Relaxed surfaces of AuBiCs2 (P21/m)

Miller indices refer to the conventional cell with roughly a = 11.0 Å, b = 12.3 Å, c = 11.0 Å, beta = 90.0°. A slab's termination, or an adsorbate's site, needn't be the most stable one. Unless it was free, the lattice is the bulk crystal's, which may come from another functional.

A (010) slab (8 Au, 8 Bi and 16 Cs atoms), relaxed in r2SCAN with the first 8 atoms held:
32
Lattice="10.7954 0 0 -0.2906 11.1347 0 0 0 26.6042" pbc="T T F"
Cs 6.85 6.738 12.228
Cs 1.477 1.319 12.32
Cs 6.48 1.604 12.251
Cs 0.926 7.039 12.295
Cs 9.579 4.095 14.309
Cs 9.027 9.816 14.285
Cs 3.655 4.396 14.376
Cs 4.025 9.53 14.353
Cs 1.361 1.445 8.167
Cs 1.13 6.916 8.176
Cs 6.47 1.38 8.34
Cs 6.763 7.02 8.335
Bi 9.138 9.731 10.106
Bi 9.264 4.108 10.173
Au 1.109 9.75 10.169
Bi 3.875 9.761 10.203
Au 9.317 1.343 10.271
Au 1.223 4.178 10.343
Bi 3.985 4.246 10.274
Au 3.948 7.011 10.367
Au 6.556 4.124 16.237
Bi 6.52 6.889 16.33
Au 9.281 6.957 16.261
Au 1.187 9.792 16.334
Bi 6.629 1.374 16.402
Au 9.396 1.385 16.436
Bi 1.241 7.027 16.432
Bi 1.367 1.404 16.498
Cs 3.742 4.114 18.269
Cs 4.034 9.755 18.264
Cs 9.375 4.219 18.428
Cs 9.144 9.69 18.437

A (001) slab (8 Au, 8 Bi and 16 Cs atoms), relaxed in r2SCAN with the first 18 atoms held:
32
Lattice="11.1385 0 0 0 12.1891 0 0 0 24.9246" pbc="T T F"
Bi 1.434 3.047 11.048
Au 9.82 3.047 11.022
Cs 1.28 7.077 10.951
Cs 1.28 11.207 10.951
Bi 7.046 3.047 11.057
Au 4.147 9.142 11.11
Au 9.713 9.142 11.094
Cs 7.013 7.101 11.353
Cs 7.013 11.182 11.353
Cs 4.126 1.007 13.572
Cs 4.126 5.088 13.572
Au 1.425 3.047 13.83
Au 6.991 3.047 13.815
Au 1.318 9.142 13.902
Bi 4.092 9.142 13.868
Bi 9.705 9.142 13.877
Cs 9.859 0.982 13.974
Cs 9.859 5.112 13.974
Cs 9.381 0.739 8.332
Cs 9.381 5.356 8.332
Bi 4.232 9.142 8.402
Au 6.982 9.142 8.389
Bi 9.733 9.142 8.377
Cs 4.29 0.813 8.748
Cs 4.29 5.281 8.748
Cs 6.849 6.908 16.176
Cs 6.849 11.376 16.176
Bi 1.405 3.047 16.547
Au 4.157 3.047 16.535
Bi 6.906 3.047 16.523
Cs 1.758 6.833 16.593
Cs 1.758 11.45 16.593
